Relaxed surfaces of AgInAl2S2As2 (P-4m2)

Miller indices refer to the conventional cell with roughly a = 4.0 Å, c = 11.5 Å. A slab's termination, or an adsorbate's site, needn't be the most stable one. Unless it was free, the lattice is the bulk crystal's, which may come from another functional.

A (001) slab (1 Ag, 2 Al, 2 As, 1 In and 2 S atoms), relaxed in r2SCAN+rVV10 with the first 4 atoms held:
8
Lattice="3.9916 0 0 0 3.9916 0 0 0 24.4116" pbc="T T F"
Al 1.996 1.996 9.98
As 1.996 0 11.356
In 0 0 12.996
As 0 1.996 14.637
Ag 0 0 7.313
S 0 1.996 8.68
Al 1.996 1.996 16.102
S 1.996 0 17.192
